Relaxed crystal structures

ZnGaAlO4 (P4122), relaxed in r2SCAN:
{"group": "P4_122", "cell": {"a": 5.804, "c": 8.196}, "sites": [["Ga", "4a", 0, 0.2554, 0], ["Al", "4b", 0.5, 0.2557, 0], ["Zn", "4c", 0.2499, 0.2499, 0.375], ["O", "8d", 0.9694, 0.742, 0.2584], ["O", "8d", 0.5213, 0.2581, 0.233]]}
